Relaxed point defects in ZnSb2 (P43212)

Each is one defect in a periodic cell, named by the atoms that it adds and removes. Nearby atoms may have rearranged, and its site needn't be the most stable one. Unless it was free, the lattice is the bulk crystal's, which may come from another functional.

One interstitial Sb atom (Sb65Zn32, charge +1), relaxed in r2SCAN:
97
Lattice="11.8987 0 0 0 11.8987 0 0 0 21.1309" pbc="T T T"
Sb 1.961 4.937 1.042
Sb 7.859 5.031 0.989
Sb 1.903 10.94 1.023
Zn 9.797 0.843 1.097
Zn 3.788 0.917 1.102
Zn 3.86 6.791 1.114
Zn 9.795 6.86 1.119
Sb 7.879 10.896 1.051
Sb 8.832 2.897 2.516
Sb 5.775 0.071 2.642
Sb 11.793 6.068 2.632
Sb 2.816 8.778 2.566
Sb 11.756 0.103 2.691
Sb 2.878 2.841 2.679
Sb 5.812 6.013 2.709
Sb 8.805 8.797 2.67
Zn 6.892 2.008 4.103
Zn 0.9 7.964 4.148
Zn 0.835 2.094 4.169
Zn 6.767 8.022 4.161
Sb 4.968 3.872 4.329
Sb 10.852 3.976 4.252
Sb 10.937 9.827 4.273
Sb 4.822 9.851 4.266
Sb 9.09 1.63 5.803
Sb 7.355 11.348 5.854
Sb 1.934 1.018 6.311
Sb 2.019 6.939 6.286
Sb 7.921 6.997 6.302
Zn 3.874 5.044 6.421
Zn 9.825 5.153 6.425
Zn 10.04 10.947 6.467
Zn 3.754 10.998 6.472
Sb 5.807 6.083 7.915
Sb 11.797 6.096 7.892
Sb 5.688 0.053 8.025
Sb 11.798 0.147 8.042
Sb 3.046 3.065 7.953
Sb 3.027 8.984 7.961
Sb 8.971 9.031 8.007
Sb 9.082 3.248 8.1
Zn 5.007 2.158 9.495
Zn 4.982 8.013 9.501
Zn 11.004 8.035 9.495
Zn 11.001 2.158 9.575
Sb 0.97 4.043 9.565
Sb 6.846 4.039 9.583
Sb 0.955 9.926 9.607
Sb 6.82 9.906 9.646
Sb 3.981 0.951 11.606
Sb 9.909 0.98 11.647
Sb 3.957 6.92 11.648
Sb 9.906 6.91 11.614
Zn 2.072 5.067 11.719
Zn 8.005 5.054 11.728
Zn 2.078 10.994 11.741
Zn 8.007 11.018 11.724
Sb 3.045 3.08 13.186
Sb 8.98 3.095 13.24
Sb 3.047 9.038 13.247
Sb 8.992 9.038 13.199
Sb 0.082 5.848 13.254
Sb 6.029 5.848 13.273
Sb 0.084 11.795 13.262
Sb 6.032 11.798 13.277
Zn 5.012 3.882 14.744
Zn 10.97 9.836 14.743
Sb 0.994 2.024 14.849
Zn 10.989 3.888 14.751
Zn 5.046 9.83 14.769
Sb 6.913 2.03 14.878
Sb 0.964 7.971 14.869
Sb 6.947 7.972 14.862
Sb 3.874 4.936 16.875
Sb 9.862 4.934 16.895
Sb 3.901 10.883 16.898
Sb 9.832 10.896 16.871
Zn 2.045 0.89 16.986
Zn 7.97 0.892 17.005
Zn 2.015 6.839 17.006
Zn 8.007 6.837 16.99
Sb 6.022 5.83 18.445
Sb 2.832 2.872 18.528
Sb 8.782 2.878 18.535
Sb 0.076 5.83 18.511
Sb 2.83 8.823 18.542
Sb 8.784 8.831 18.522
Sb 0.072 11.781 18.453
Sb 6.025 11.775 18.501
Zn 0.871 3.84 20.041
Zn 6.803 3.868 20.007
Zn 0.851 9.819 20.015
Zn 6.815 9.784 20.034
Sb 10.909 1.938 20.108
Sb 4.958 1.957 20.119
Sb 4.961 7.878 20.112
Sb 10.899 7.919 20.116

One interstitial Sb atom (Sb65Zn32, charge +3), relaxed in r2SCAN:
97
Lattice="11.8987 0 0 0 11.8987 0 0 0 21.1309" pbc="T T T"
Sb 8.008 4.962 1.023
Sb 1.927 10.909 1.003
Sb 7.85 10.986 1.029
Zn 3.868 0.804 1.061
Zn 9.763 0.91 1.132
Sb 1.706 5.077 1.123
Zn 9.836 6.919 1.125
Zn 3.694 7.042 1.138
Sb 2.907 2.914 2.493
Sb 11.779 0.125 2.622
Sb 5.812 6.051 2.586
Sb 8.795 8.862 2.589
Sb 5.795 0.124 2.707
Sb 8.807 2.843 2.681
Sb 2.787 8.878 2.735
Sb 11.639 6.139 2.867
Zn 0.917 2.048 4.131
Zn 6.783 2.096 4.201
Zn 6.849 8.098 4.174
Sb 10.875 3.89 4.342
Sb 4.894 3.973 4.264
Zn 0.808 8.092 4.306
Sb 4.913 9.894 4.313
Sb 10.827 9.956 4.271
Sb 2.048 1.019 6.276
Sb 7.923 1.056 6.33
Sb 7.958 6.917 6.262
Zn 3.843 5.094 6.424
Sb 1.995 6.996 6.356
Zn 9.775 11.067 6.415
Zn 9.83 5.037 6.479
Zn 3.875 11.002 6.481
Sb 5.832 0.12 7.942
Sb 11.782 0.149 7.854
Sb 3.084 3.081 7.931
Sb 5.823 6.082 7.878
Sb 11.774 6.078 7.943
Sb 9.016 9.018 7.886
Sb 9.009 3.074 8.009
Sb 3.067 9.031 8.013
Zn 5.035 2.115 9.467
Zn 11.012 2.09 9.466
Sb 0.968 3.992 9.535
Sb 6.875 4.032 9.545
Zn 5.065 8.044 9.467
Zn 10.966 8.079 9.456
Sb 6.935 9.929 9.529
Sb 0.917 9.992 9.533
Sb 9.992 0.919 11.596
Sb 3.991 0.969 11.593
Sb 4.032 6.875 11.584
Sb 9.928 6.936 11.599
Zn 2.113 5.036 11.66
Zn 8.044 5.065 11.662
Zn 2.089 11.012 11.663
Zn 8.078 10.968 11.671
Sb 9.031 3.068 13.117
Sb 3.071 9.009 13.12
Sb 3.079 3.084 13.196
Sb 0.12 5.832 13.186
Sb 9.018 9.019 13.242
Sb 6.076 11.772 13.184
Sb 6.082 5.824 13.251
Sb 0.149 11.784 13.274
Zn 11.003 3.876 14.647
Zn 5.034 9.83 14.649
Zn 5.094 3.841 14.702
Zn 11.066 9.777 14.714
Sb 6.996 1.993 14.771
Sb 1.054 7.924 14.8
Sb 1.02 2.05 14.854
Sb 6.917 7.96 14.867
Zn 8.092 0.808 16.822
Sb 9.897 4.911 16.816
Sb 3.891 10.875 16.787
Sb 3.972 4.892 16.86
Zn 2.095 6.782 16.928
Zn 8.104 6.848 16.946
Sb 9.955 10.827 16.859
Zn 2.043 0.912 16.997
Sb 6.138 11.641 18.263
Sb 8.875 2.787 18.393
Sb 0.125 5.796 18.423
Sb 2.841 8.807 18.449
Sb 6.05 5.816 18.538
Sb 8.86 8.793 18.539
Sb 0.123 11.78 18.51
Sb 2.912 2.908 18.64
Sb 5.078 1.708 20.01
Zn 7.043 3.698 19.995
Zn 0.91 9.764 20
Zn 6.92 9.839 20.004
Sb 10.904 1.927 20.127
Zn 0.797 3.869 20.072
Sb 10.984 7.851 20.101
Sb 4.959 8.01 20.107
Sb 4.606 4.622 21.109

One interstitial Sb atom (Sb65Zn32, charge -1), relaxed in r2SCAN:
97
Lattice="11.8987 0 0 0 11.8987 0 0 0 21.1309" pbc="T T T"
Sb 7.841 5.225 0.889
Sb 1.916 5.032 1.007
Zn 3.761 0.945 1.094
Zn 9.803 0.909 1.117
Zn 3.798 6.912 1.106
Zn 9.815 6.99 1.121
Sb 1.851 10.996 1.06
Sb 7.862 10.987 1.076
Sb 8.802 3.054 2.347
Sb 5.783 0.283 2.628
Sb 2.808 2.914 2.613
Sb 11.773 6.128 2.644
Sb 2.878 8.895 2.609
Sb 5.801 6.192 2.653
Sb 8.821 8.885 2.69
Sb 11.709 0.141 2.764
Zn 6.823 2.377 3.972
Zn 0.946 8.014 4.118
Zn 0.821 2.148 4.183
Sb 10.785 3.98 4.217
Sb 4.86 4.051 4.202
Zn 6.792 8.142 4.21
Sb 10.947 9.828 4.343
Sb 4.933 10.054 4.282
Sb 8.721 1.835 5.658
Sb 7.501 11.243 5.899
Sb 1.903 0.965 6.308
Sb 2.001 6.913 6.281
Sb 7.894 6.949 6.335
Zn 3.813 4.993 6.419
Zn 9.788 5.101 6.441
Zn 3.792 10.995 6.514
Zn 9.896 10.585 6.641
Sb 3.083 2.966 7.945
Sb 5.767 5.997 7.899
Sb 11.808 6.016 7.899
Sb 11.696 0.059 7.968
Sb 3.049 8.944 7.955
Sb 5.82 11.805 8.036
Sb 9.054 3.168 8.079
Sb 9.03 8.691 8.255
Zn 5.099 2.025 9.445
Zn 10.987 2.063 9.52
Sb 0.983 3.938 9.544
Zn 4.981 7.923 9.496
Sb 6.852 3.995 9.586
Zn 11.137 7.88 9.621
Sb 0.959 9.899 9.572
Sb 6.87 9.748 9.718
Sb 4.006 0.905 11.59
Sb 9.908 0.925 11.63
Sb 3.935 6.847 11.641
Zn 2.031 4.995 11.715
Zn 8.023 5.008 11.716
Sb 9.966 6.832 11.698
Zn 2.091 10.948 11.697
Zn 8.031 10.929 11.754
Sb 3.051 3.023 13.173
Sb 9.001 3.045 13.238
Sb 3.063 8.997 13.224
Sb 0.105 11.749 13.238
Sb 6.043 5.816 13.256
Sb 9.028 8.98 13.252
Sb 6.058 11.765 13.277
Sb 0.118 5.78 13.35
Zn 5.005 3.87 14.725
Sb 1.006 1.966 14.842
Zn 10.997 3.817 14.793
Zn 5.046 9.811 14.756
Zn 11.004 9.818 14.756
Sb 6.912 2.015 14.877
Sb 6.934 7.939 14.865
Sb 0.996 7.964 14.88
Sb 3.862 4.973 16.836
Sb 9.854 4.936 16.899
Sb 3.935 10.899 16.886
Sb 9.849 10.92 16.855
Zn 2.072 0.888 16.979
Zn 7.984 0.917 17.019
Zn 8.001 6.847 17.006
Zn 2.028 6.888 17.031
Sb 6.001 5.85 18.431
Sb 0.091 11.802 18.438
Sb 2.824 2.91 18.489
Sb 0.072 5.86 18.497
Sb 2.85 8.871 18.55
Sb 8.788 8.864 18.514
Sb 6.036 11.806 18.519
Sb 8.788 2.894 18.566
Zn 0.872 3.873 20.027
Zn 6.781 3.904 20.004
Zn 0.877 9.872 20.03
Sb 10.937 1.948 20.115
Sb 4.924 1.998 20.114
Sb 4.972 7.914 20.11
Sb 10.923 7.975 20.095
Zn 6.841 9.82 20.067

One interstitial Sb atom (Sb65Zn32, charge -3), relaxed in r2SCAN:
97
Lattice="11.8987 0 0 0 11.8987 0 0 0 21.1309" pbc="T T T"
Sb 1.441 1.465 0.009
Sb 7.969 4.907 1.028
Sb 1.936 5.112 1.046
Zn 3.963 0.768 1.069
Zn 9.758 0.867 1.061
Zn 9.815 6.816 1.112
Sb 2.097 10.603 1.123
Sb 7.845 10.931 1.059
Zn 3.898 6.882 1.168
Sb 11.863 0.068 2.464
Sb 2.942 2.883 2.495
Sb 5.927 6.069 2.638
Sb 8.872 8.808 2.618
Sb 8.866 2.801 2.677
Sb 11.76 6.094 2.733
Sb 5.846 0.1 2.773
Sb 2.959 8.562 2.966
Zn 0.957 2.01 3.995
Zn 6.818 2.137 4.207
Zn 6.914 8.006 4.154
Sb 10.953 3.884 4.288
Sb 4.952 4.003 4.278
Zn 0.75 8.016 4.315
Sb 10.86 9.93 4.291
Sb 5.011 9.833 4.404
Sb 2.026 1.005 6.238
Sb 7.934 1.02 6.33
Sb 8.021 6.932 6.293
Zn 9.885 5.025 6.437
Zn 3.926 5.121 6.413
Sb 2.009 6.965 6.356
Zn 9.783 11.023 6.405
Zn 3.882 11.017 6.472
Sb 11.789 0.113 7.864
Sb 3.106 3.084 7.89
Sb 5.874 6.09 7.913
Sb 9.041 9.024 7.938
Sb 5.836 0.106 7.966
Sb 9.044 3.065 7.986
Sb 11.806 6.016 7.977
Sb 3.083 9.03 7.993
Zn 10.992 8.039 9.443
Zn 5.032 2.119 9.453
Zn 11.024 2.061 9.462
Sb 6.909 4.009 9.55
Zn 5.063 8.044 9.471
Sb 0.939 9.959 9.546
Sb 1.009 3.939 9.568
Sb 6.934 9.92 9.568
Sb 9.957 0.941 11.597
Sb 3.936 1.004 11.574
Sb 4.011 6.912 11.595
Sb 9.92 6.933 11.572
Zn 2.124 5.036 11.69
Zn 8.042 5.062 11.672
Zn 2.057 11.021 11.682
Zn 8.036 10.994 11.696
Sb 9.027 3.082 13.153
Sb 0.109 5.838 13.178
Sb 6.092 5.876 13.233
Sb 3.059 9.042 13.16
Sb 9.021 9.042 13.201
Sb 6.011 11.803 13.165
Sb 3.084 3.105 13.25
Sb 0.109 11.788 13.278
Zn 5.121 3.924 14.729
Zn 11.016 3.885 14.673
Zn 11.015 9.784 14.738
Zn 5.014 9.888 14.71
Sb 6.961 2.004 14.79
Sb 1.015 7.937 14.816
Sb 1.003 2.026 14.903
Sb 6.928 8.03 14.852
Sb 9.826 5.017 16.736
Zn 8.014 0.744 16.83
Sb 3.998 4.955 16.861
Zn 2.134 6.822 16.938
Sb 9.93 10.859 16.856
Sb 3.878 10.955 16.861
Zn 7.996 6.917 16.989
Zn 2.008 0.96 17.15
Sb 8.544 2.969 18.167
Sb 0.09 5.855 18.37
Sb 6.087 11.77 18.414
Sb 6.057 5.934 18.504
Sb 2.791 8.869 18.469
Sb 8.797 8.876 18.525
Sb 2.875 2.95 18.648
Sb 0.064 11.876 18.683
Sb 10.588 2.11 20.012
Zn 6.869 3.906 19.974
Zn 6.806 9.825 20.035
Sb 5.098 1.943 20.101
Zn 0.766 3.981 20.076
Sb 10.92 7.852 20.083
Sb 4.899 7.977 20.112
Zn 0.851 9.762 20.079

One interstitial Sb atom (Sb65Zn32, charge +2, atomic moments summing to 0.5 μB), relaxed in r2SCAN:
97
Lattice="11.8987 0 0 0 11.8987 0 0 0 21.1309" pbc="T T T"
Sb 8.024 4.955 1.032
Sb 1.935 10.908 1.009
Sb 7.849 10.992 1.024
Zn 3.862 0.827 1.07
Zn 9.769 0.911 1.129
Sb 1.69 5.124 1.114
Zn 9.842 6.894 1.131
Zn 3.699 7.035 1.109
Sb 2.87 2.924 2.487
Sb 11.784 0.13 2.626
Sb 5.816 6.053 2.562
Sb 8.804 8.862 2.573
Sb 5.794 0.126 2.71
Sb 8.821 2.842 2.687
Sb 2.806 8.87 2.73
Sb 11.631 6.128 2.894
Zn 0.927 2.059 4.134
Zn 6.851 8.075 4.147
Zn 6.784 2.101 4.193
Sb 4.889 3.974 4.232
Zn 0.821 8.093 4.296
Sb 4.928 9.889 4.315
Sb 10.831 9.953 4.26
Sb 10.877 3.877 4.363
Sb 2.04 1.007 6.277
Sb 7.92 1.057 6.328
Sb 7.959 6.925 6.259
Zn 3.857 5.08 6.405
Sb 2.002 6.986 6.353
Zn 9.775 11.064 6.405
Zn 9.826 5.044 6.483
Zn 3.878 11 6.477
Sb 5.83 0.121 7.944
Sb 11.774 0.145 7.857
Sb 3.083 3.076 7.924
Sb 5.824 6.081 7.874
Sb 11.777 6.077 7.945
Sb 9.02 9.02 7.888
Sb 9.005 3.075 8.008
Sb 3.067 9.027 8.009
Zn 5.029 2.116 9.468
Zn 11.009 2.088 9.462
Sb 0.971 3.987 9.533
Sb 6.872 4.031 9.547
Zn 5.063 8.042 9.465
Zn 10.969 8.079 9.457
Sb 6.936 9.929 9.532
Sb 0.921 9.99 9.534
Sb 9.99 0.922 11.594
Sb 3.988 0.97 11.595
Sb 4.029 6.872 11.581
Sb 9.928 6.936 11.596
Zn 2.114 5.03 11.66
Zn 8.042 5.063 11.664
Zn 2.088 11.009 11.666
Zn 8.079 10.97 11.672
Sb 9.027 3.068 13.12
Sb 3.073 9.006 13.121
Sb 3.076 3.083 13.203
Sb 0.12 5.831 13.185
Sb 9.02 9.021 13.241
Sb 6.077 11.775 13.184
Sb 6.08 5.826 13.255
Sb 0.145 11.775 13.272
Zn 5.042 9.826 14.645
Zn 5.08 3.856 14.721
Zn 11.001 3.878 14.651
Zn 11.064 9.776 14.724
Sb 6.986 2.001 14.774
Sb 1.055 7.92 14.801
Sb 1.008 2.042 14.852
Sb 6.925 7.96 14.87
Zn 8.092 0.821 16.831
Sb 9.893 4.928 16.813
Sb 3.877 10.878 16.765
Sb 3.971 4.889 16.891
Zn 2.1 6.785 16.936
Sb 9.954 10.833 16.869
Zn 2.058 0.927 16.996
Zn 8.086 6.853 16.977
Sb 6.126 11.636 18.235
Sb 8.869 2.807 18.396
Sb 0.128 5.795 18.422
Sb 2.84 8.823 18.442
Sb 0.129 11.785 18.504
Sb 2.927 2.872 18.647
Sb 6.051 5.822 18.562
Sb 8.862 8.806 18.557
Sb 5.128 1.689 20.023
Zn 7.037 3.7 20.021
Zn 0.909 9.77 20.002
Zn 6.895 9.849 19.998
Sb 10.906 1.936 20.12
Zn 0.825 3.864 20.065
Sb 10.99 7.849 20.107
Sb 4.954 8.031 20.096
Sb 4.544 4.562 21.102

One interstitial Sb atom (Sb65Zn32, charge -2, atomic moments summing to 0.5 μB), relaxed in r2SCAN:
97
Lattice="11.8987 0 0 0 11.8987 0 0 0 21.1309" pbc="T T T"
Sb 1.459 1.471 0.008
Sb 7.97 4.921 1.026
Sb 1.957 5.106 1.042
Zn 3.979 0.777 1.078
Zn 9.743 0.864 1.093
Zn 9.827 6.819 1.119
Sb 2.044 10.629 1.113
Sb 7.846 10.921 1.064
Zn 3.904 6.893 1.171
Sb 11.84 0.068 2.5
Sb 2.935 2.874 2.505
Sb 5.923 6.062 2.643
Sb 8.871 8.805 2.625
Sb 8.85 2.815 2.676
Sb 11.776 6.074 2.728
Sb 5.842 0.084 2.778
Sb 2.955 8.62 2.921
Zn 0.953 2.01 4.017
Zn 6.812 2.134 4.215
Zn 6.912 7.996 4.16
Sb 10.947 3.88 4.286
Sb 4.942 4 4.28
Zn 0.775 8.009 4.3
Sb 10.866 9.913 4.296
Sb 5.013 9.833 4.414
Sb 2.03 1.004 6.245
Sb 7.945 1.015 6.329
Sb 8.018 6.927 6.3
Zn 9.882 5.018 6.435
Zn 3.917 5.113 6.42
Sb 2.007 6.962 6.362
Zn 9.801 11.014 6.412
Zn 3.883 11.013 6.482
Sb 11.794 0.122 7.87
Sb 3.099 3.081 7.9
Sb 5.869 6.089 7.912
Sb 9.043 9.019 7.942
Sb 5.842 0.115 7.965
Sb 9.037 3.061 7.984
Sb 11.805 6.024 7.968
Sb 3.077 9.026 8.001
Zn 10.998 8.041 9.449
Zn 5.033 2.124 9.457
Zn 11.023 2.072 9.461
Sb 6.908 4.012 9.549
Zn 5.063 8.045 9.472
Sb 0.937 9.966 9.55
Sb 1.002 3.952 9.564
Sb 6.932 9.924 9.565
Sb 9.962 0.938 11.59
Sb 3.948 1.004 11.58
Sb 4.012 6.911 11.595
Sb 9.923 6.933 11.575
Zn 2.122 5.039 11.686
Zn 8.044 5.063 11.671
Zn 2.069 11.024 11.679
Zn 8.038 10.997 11.692
Sb 9.023 3.076 13.141
Sb 3.077 3.103 13.242
Sb 0.112 5.844 13.179
Sb 6.09 5.872 13.233
Sb 3.054 9.04 13.159
Sb 9.018 9.043 13.198
Sb 6.023 11.805 13.176
Sb 0.119 11.797 13.269
Zn 5.108 3.919 14.724
Zn 11.009 3.886 14.661
Zn 11.012 9.804 14.728
Zn 5.007 9.887 14.711
Sb 6.957 2.01 14.783
Sb 1.011 7.947 14.815
Sb 6.923 8.026 14.843
Sb 0.999 2.032 14.895
Sb 9.828 5.016 16.731
Zn 8.005 0.778 16.844
Sb 9.909 10.868 16.846
Sb 3.994 4.945 16.863
Zn 2.129 6.816 16.931
Sb 3.873 10.953 16.862
Zn 7.99 6.915 16.981
Zn 2.003 0.958 17.127
Sb 8.608 2.961 18.224
Sb 0.079 5.847 18.367
Sb 6.07 11.782 18.419
Sb 6.053 5.93 18.497
Sb 2.805 8.855 18.468
Sb 8.796 8.875 18.518
Sb 2.867 2.941 18.638
Sb 0.06 11.845 18.644
Sb 10.621 2.053 20.031
Zn 6.878 3.912 19.972
Zn 6.811 9.833 20.027
Sb 5.096 1.961 20.104
Zn 0.776 3.988 20.068
Sb 10.912 7.852 20.078
Sb 4.913 7.977 20.115
Zn 0.854 9.748 20.053

Zn in place of one Sb atom (Sb63Zn33, charge +1), relaxed in r2SCAN:
96
Lattice="11.8987 0 0 0 11.8987 0 0 0 21.1309" pbc="T T T"
Sb 1.933 5.036 1.011
Sb 7.893 5.027 0.995
Sb 1.924 10.939 1.04
Sb 7.897 10.957 1.003
Zn 3.821 0.902 1.072
Zn 9.804 0.915 1.1
Zn 3.85 6.884 1.101
Zn 9.809 6.87 1.091
Sb 5.82 0.153 2.614
Sb 2.874 2.899 2.566
Sb 8.835 2.913 2.572
Sb 5.83 6.096 2.646
Sb 2.884 8.844 2.643
Sb 8.845 8.846 2.593
Sb 11.763 0.128 2.68
Sb 11.769 6.095 2.671
Zn 0.881 2.131 4.094
Zn 6.821 2.137 4.055
Zn 6.893 8.011 4.141
Sb 4.921 3.965 4.223
Zn 0.881 8.046 4.17
Sb 5.01 9.91 4.235
Sb 10.867 3.964 4.263
Sb 10.869 9.899 4.287
Sb 7.911 1.08 6.183
Zn 3.525 10.844 6.173
Sb 1.953 1.045 6.259
Sb 1.997 6.969 6.306
Sb 7.977 6.986 6.312
Zn 3.868 5.083 6.358
Zn 9.816 5.056 6.427
Zn 9.75 11.066 6.379
Sb 11.748 0.116 7.876
Sb 9.004 3.028 7.93
Sb 3.072 3.082 7.894
Sb 11.785 6.049 7.919
Sb 5.828 6.066 7.866
Zn 6.636 11.646 7.929
Sb 3.093 9.017 7.99
Sb 9 9.048 8
Zn 10.984 2.067 9.459
Sb 0.959 3.964 9.54
Sb 6.936 4.054 9.535
Zn 5.041 7.964 9.491
Zn 10.993 8.039 9.459
Sb 0.934 9.951 9.52
Zn 4.856 2.429 9.723
Sb 6.865 9.844 9.694
Sb 4.019 0.863 11.627
Sb 9.951 0.932 11.597
Sb 3.979 6.854 11.609
Sb 9.962 6.908 11.606
Zn 2.09 4.989 11.693
Zn 8.065 5.052 11.703
Zn 2.064 10.942 11.68
Zn 8.094 10.935 11.747
Sb 3.091 3.03 13.186
Sb 9.028 3.059 13.18
Sb 0.126 5.82 13.237
Sb 6.072 5.823 13.239
Sb 3.084 9 13.177
Sb 0.122 11.773 13.243
Sb 9.056 8.991 13.256
Sb 6.116 11.765 13.271
Zn 5.061 3.869 14.728
Zn 11.008 3.869 14.721
Zn 5.061 9.815 14.727
Sb 1.015 2.004 14.838
Sb 6.972 2.022 14.849
Sb 1.033 7.947 14.836
Zn 11.047 9.815 14.761
Sb 6.951 7.944 14.856
Sb 3.926 4.938 16.858
Sb 9.874 4.928 16.857
Sb 3.924 10.882 16.855
Sb 9.889 10.89 16.872
Zn 2.074 0.89 16.981
Zn 8.026 0.891 16.985
Zn 2.072 6.837 16.981
Zn 8.022 6.834 16.991
Sb 6.054 11.779 18.449
Sb 2.868 2.883 18.508
Sb 8.818 2.879 18.521
Sb 0.105 5.827 18.45
Sb 6.052 5.83 18.46
Sb 2.859 8.832 18.512
Sb 8.819 8.831 18.512
Sb 0.116 11.788 18.469
Zn 0.902 3.866 20.012
Zn 6.839 3.859 20.011
Zn 0.894 9.809 20.02
Zn 6.845 9.811 20.005
Sb 4.986 1.948 20.088
Sb 10.945 1.959 20.104
Sb 4.985 7.91 20.091
Sb 10.943 7.9 20.089

Zn in place of one Sb atom (Sb63Zn33, charge -1), relaxed in r2SCAN:
96
Lattice="11.8987 0 0 0 11.8987 0 0 0 21.1309" pbc="T T T"
Sb 1.974 5.026 1.03
Sb 7.908 5.029 1.006
Sb 7.906 10.932 1.028
Zn 3.863 0.905 1.121
Zn 9.809 0.898 1.107
Zn 9.819 6.878 1.119
Sb 1.978 10.928 1.052
Zn 3.873 6.903 1.161
Sb 2.905 2.898 2.618
Sb 8.839 2.899 2.577
Sb 8.837 8.828 2.64
Sb 5.856 0.148 2.663
Sb 11.786 0.108 2.653
Sb 5.852 6.084 2.685
Sb 11.798 6.087 2.671
Sb 2.932 8.873 2.725
Zn 0.885 2.088 4.108
Zn 6.906 2.09 4.154
Sb 10.89 3.943 4.249
Zn 0.9 8.035 4.182
Zn 6.852 8.039 4.203
Sb 4.97 3.945 4.288
Sb 10.907 9.892 4.277
Sb 5.014 9.986 4.382
Sb 7.901 0.922 6.247
Sb 1.939 1.082 6.3
Sb 7.979 6.944 6.326
Sb 2.018 7.007 6.332
Zn 9.813 5.021 6.415
Zn 3.88 5.11 6.411
Zn 9.804 11.025 6.38
Zn 3.808 11.139 6.553
Zn 6.033 0.115 7.943
Sb 11.753 0.104 7.904
Sb 8.96 2.987 7.878
Sb 3.014 3.119 7.919
Sb 5.849 6.044 7.945
Sb 11.765 6.08 7.901
Sb 9.054 9.016 7.949
Sb 3.151 9.035 8.033
Zn 4.91 1.884 9.228
Zn 10.932 2.088 9.436
Sb 6.885 10.022 9.427
Sb 6.814 3.867 9.518
Sb 0.9 4.002 9.536
Zn 5.178 8.038 9.541
Zn 10.993 8.057 9.454
Sb 0.971 9.955 9.552
Sb 4.018 0.926 11.547
Sb 9.925 0.925 11.584
Zn 8.021 4.978 11.612
Sb 3.996 6.88 11.597
Sb 9.931 6.878 11.572
Zn 8.021 10.918 11.612
Zn 2.082 5.015 11.668
Zn 2.099 11 11.688
Sb 3.069 3.038 13.161
Sb 9.013 3.049 13.178
Sb 0.109 5.824 13.222
Sb 6.08 5.808 13.217
Sb 3.059 9.005 13.181
Sb 9.014 9 13.173
Sb 0.109 11.779 13.23
Sb 6.082 11.76 13.205
Zn 5.051 3.861 14.698
Zn 11.002 3.871 14.71
Zn 5.056 9.819 14.7
Zn 11.001 9.816 14.707
Sb 1.003 2.008 14.835
Sb 6.95 1.99 14.828
Sb 6.953 7.942 14.828
Sb 1 7.95 14.834
Sb 3.931 4.933 16.846
Sb 3.938 10.886 16.849
Sb 9.88 4.934 16.858
Sb 9.892 10.886 16.859
Zn 2.073 0.893 16.972
Zn 8.026 0.892 16.972
Zn 2.072 6.84 16.971
Zn 8.02 6.843 16.975
Sb 2.867 2.883 18.513
Sb 8.82 2.88 18.517
Sb 0.11 5.833 18.459
Sb 6.052 5.834 18.46
Sb 2.871 8.831 18.508
Sb 8.818 8.834 18.512
Sb 0.121 11.779 18.47
Sb 6.061 11.783 18.457
Zn 0.907 3.872 20.029
Zn 6.847 3.865 20.017
Zn 0.917 9.805 20.034
Zn 6.845 9.811 20.019
Sb 4.988 1.951 20.104
Sb 10.943 1.953 20.106
Sb 4.983 7.906 20.11
Sb 10.941 7.907 20.1

Zn in place of one Sb atom (Sb63Zn33, charge -3), relaxed in r2SCAN:
96
Lattice="11.8987 0 0 0 11.8987 0 0 0 21.1309" pbc="T T T"
Sb 1.965 4.961 1.031
Sb 7.886 5.027 1.016
Sb 1.948 10.926 1.026
Sb 7.904 10.926 1.037
Zn 3.862 0.883 1.143
Zn 9.81 0.893 1.11
Zn 3.843 6.846 1.12
Zn 9.812 6.867 1.132
Sb 8.816 2.885 2.576
Sb 2.912 8.823 2.62
Sb 5.847 0.116 2.693
Sb 11.783 0.108 2.668
Sb 2.886 2.856 2.651
Sb 5.826 6.091 2.695
Sb 11.795 6.056 2.664
Sb 8.82 8.814 2.654
Zn 0.917 8.021 4.141
Zn 0.878 2.071 4.18
Zn 6.902 2.068 4.178
Zn 6.803 8.09 4.219
Sb 4.966 3.93 4.287
Sb 10.871 3.929 4.25
Sb 10.903 9.878 4.29
Sb 4.929 9.98 4.412
Sb 1.971 1.015 6.327
Sb 7.915 0.986 6.314
Sb 2.042 6.985 6.303
Sb 7.971 6.968 6.312
Zn 3.881 5.051 6.437
Zn 9.821 5.062 6.414
Zn 9.792 11.055 6.392
Zn 4.013 11.225 6.612
Zn 5.996 0.082 7.822
Sb 11.744 0.118 7.928
Sb 9.019 3.063 7.906
Sb 5.845 6.063 7.931
Sb 11.786 6.096 7.873
Sb 3.124 9.072 7.949
Sb 3.081 3.048 7.962
Sb 9.035 9.032 7.953
Zn 5.093 1.863 9.234
Zn 10.997 8.064 9.432
Sb 6.853 10.067 9.414
Zn 10.961 2.122 9.458
Sb 6.868 3.927 9.517
Sb 0.943 4.018 9.509
Zn 5.122 8.089 9.481
Sb 0.976 9.949 9.542
Sb 4.052 0.941 11.512
Sb 9.927 0.934 11.587
Zn 8.041 5.007 11.611
Sb 4.002 6.893 11.571
Sb 9.955 6.884 11.566
Zn 8.018 10.911 11.593
Zn 2.095 5.022 11.658
Zn 2.12 11.008 11.668
Sb 3.084 3.028 13.138
Sb 9.017 3.065 13.182
Sb 0.121 5.822 13.226
Sb 6.08 5.819 13.203
Sb 3.07 9.006 13.175
Sb 9.029 9.005 13.161
Sb 0.128 11.792 13.225
Sb 6.087 11.759 13.201
Zn 5.055 3.868 14.676
Zn 11.005 3.868 14.716
Zn 5.063 9.818 14.695
Zn 11.017 9.818 14.684
Sb 1.014 2.022 14.845
Sb 6.95 1.999 14.825
Sb 6.966 7.947 14.821
Sb 1.014 7.951 14.839
Sb 3.923 4.909 16.832
Sb 9.869 10.873 16.829
Sb 9.877 4.92 16.864
Sb 3.935 10.862 16.853
Zn 2.064 0.855 16.964
Zn 8.018 0.885 16.965
Zn 2.073 6.822 16.974
Zn 8.016 6.823 16.964
Sb 6.051 5.812 18.447
Sb 0.098 11.761 18.448
Sb 2.852 2.853 18.503
Sb 8.797 2.865 18.519
Sb 0.105 5.835 18.472
Sb 2.86 8.812 18.515
Sb 8.804 8.819 18.503
Sb 6.059 11.782 18.467
Zn 0.896 3.853 20.018
Zn 6.837 3.858 20.028
Zn 0.894 9.805 20.022
Zn 6.845 9.804 20.027
Sb 4.975 1.946 20.117
Sb 10.933 1.941 20.096
Sb 4.986 7.884 20.109
Sb 10.924 7.907 20.109
